Relaxed structures from a DFT study of B on Mg's site next to interstitial H in MgO (Fm-3m)

They can include metastable forms and reference structures, such as a clean host or a free molecule. Learned potentials proposed many of the starting structures, and made any amorphous part.

A periodic cell (BHMg79O80), relaxed in r2SCAN:
161
Lattice="4.2038 8.4076 -8.4076 8.4076 8.4076 4.2038 8.4076 -8.4076 4.2038" pbc="T T T"
Mg 4.203 6.303 -6.317
O 6.3 6.299 -6.309
Mg 6.298 8.407 -6.309
O 8.391 8.408 -6.299
Mg 8.393 10.509 -6.293
Mg 10.501 2.112 -4.266
O 8.388 2.101 -4.233
Mg 4.213 4.193 -4.203
O 6.306 4.204 -4.208
Mg 8.42 4.192 -4.198
O 10.511 4.227 -4.236
Mg 12.594 4.199 -4.202
O 4.202 6.294 -4.199
Mg 6.328 6.28 -4.2
O 8.406 6.305 -4.207
Mg 10.509 6.3 -4.2
O 6.311 8.406 -4.194
Mg 8.416 8.399 -4.2
O 10.513 8.414 -4.213
O 8.402 10.51 -4.193
Mg 10.513 10.512 -4.216
O 10.515 12.615 -4.201
O 10.511 2.099 -2.322
Mg 6.305 0.018 -2.095
O 8.431 0.009 -2.078
O 12.608 -0.002 -2.084
Mg 10.518 0.079 -2.124
O 2.103 2.107 -2.108
Mg 4.196 2.103 -2.107
O 6.275 2.102 -2.121
Mg 8.458 2.108 -2.052
Mg 12.528 2.093 -2.12
O 14.666 2.094 -2.058
O 4.195 4.202 -2.1
Mg 6.316 4.187 -2.088
O 8.411 4.199 -2.101
Mg 10.504 4.154 -2.052
O 12.6 4.182 -2.077
Mg 14.687 4.191 -2.081
O 16.794 4.198 -2.084
O 6.314 6.293 -2.104
Mg 8.423 6.292 -2.091
O 10.513 6.335 -2.125
Mg 12.596 6.306 -2.093
O 14.706 6.298 -2.091
Mg 16.813 6.296 -2.09
Mg 6.327 8.382 -2.081
O 8.41 8.413 -2.103
Mg 10.512 8.413 -2.113
O 12.616 8.417 -2.109
Mg 14.713 8.401 -2.089
Mg 8.419 10.511 -2.099
O 10.517 10.515 -2.116
Mg 12.615 10.51 -2.107
O 14.71 10.508 -2.108
Mg 16.811 10.509 -2.1
Mg 10.516 12.614 -2.109
O 12.615 12.61 -2.113
Mg 14.715 12.609 -2.105
H 10.281 2.328 -0.227
Mg 6.305 -2.086 -0.003
O 8.443 -2.062 0.005
Mg 10.521 -2.139 0.009
Mg 12.689 -0.083 0.019
O 2.094 0.005 0.01
Mg 4.19 -0.003 0.002
O 6.271 -0.016 0.004
Mg 8.386 0.082 0.008
Mg 2.085 2.103 0.007
O 4.171 2.103 0.013
Mg 6.239 2.112 -0.007
O 8.185 2.099 0.003
Mg 14.745 2.091 0.017
Mg 4.191 4.204 0.013
O 6.272 4.219 0.006
Mg 8.458 4.152 -0.005
Mg 12.53 4.228 0.011
O 14.672 4.171 0.015
Mg 16.814 4.207 0.006
O 10.512 4.424 0.003
Mg 6.317 6.287 0.006
O 8.388 6.331 0.001
O 12.631 6.339 0.005
Mg 14.705 6.309 0.009
O 16.811 6.302 0.011
Mg 18.92 6.31 -0.002
Mg 10.5 6.369 -0.009
Mg 8.406 8.409 0.002
O 10.51 8.43 -0.005
Mg 12.619 8.419 0.001
O 14.721 8.41 0.005
Mg 16.821 8.419 0.004
O 18.92 8.384 -0.03
Mg 10.514 10.511 -0.005
O 12.609 10.513 -0.011
Mg 14.722 10.511 0.008
O 10.513 12.61 -0.005
O 10.635 0.178 0.126
O 12.431 1.975 0.127
B 10.938 1.672 0.43
O 10.635 1.975 1.923
Mg 8.386 2.094 2.021
Mg 10.517 4.227 2.021
Mg 6.304 -4.19 2.094
O 8.411 -4.196 2.089
Mg 10.507 -4.213 2.109
Mg 4.202 -2.102 2.1
O 6.307 -2.092 2.093
Mg 8.401 -2.099 2.1
O 10.517 -2.112 2.101
Mg 12.632 -2.128 2.125
Mg 6.294 0.005 2.098
O 8.426 0.001 2.1
O 12.649 -0.041 2.14
O 6.27 2.101 2.124
O 14.721 2.097 2.104
Mg 6.304 4.196 2.092
O 8.43 4.18 2.093
O 12.61 4.188 2.101
Mg 14.713 4.218 2.101
O 16.819 4.213 2.104
O 6.306 6.292 2.105
Mg 8.414 6.302 2.088
O 10.511 6.337 2.121
Mg 12.607 6.321 2.1
O 14.718 6.311 2.107
Mg 16.826 6.329 2.112
O 18.926 6.341 2.134
O 8.409 8.412 2.097
Mg 10.508 8.417 2.107
O 12.605 8.416 2.105
Mg 10.528 -0.082 2.182
Mg 12.69 2.083 2.181
O 8.424 -6.306 4.173
O 10.497 -4.208 4.216
O 8.416 -2.101 4.203
Mg 10.504 -2.124 4.23
O 12.602 -2.111 4.218
Mg 8.402 0.001 4.201
O 10.516 0 4.212
Mg 12.629 -0.024 4.225
O 14.717 0.002 4.212
O 8.441 2.096 4.161
Mg 10.517 2.091 4.237
O 12.608 2.096 4.208
Mg 14.731 2.104 4.218
O 16.819 2.109 4.197
Mg 8.418 4.194 4.18
O 10.514 4.169 4.163
Mg 12.607 4.214 4.199
O 14.718 4.212 4.197
Mg 16.819 4.211 4.2
O 8.41 6.298 4.201
Mg 10.506 6.303 4.193
O 12.603 6.301 4.202
O 12.61 -0.008 6.305
Mg 14.718 -0.013 6.303
O 14.714 2.105 6.285
Mg 16.823 2.104 6.299
O 12.606 4.206 6.292
Mg 16.811 0.001 8.396
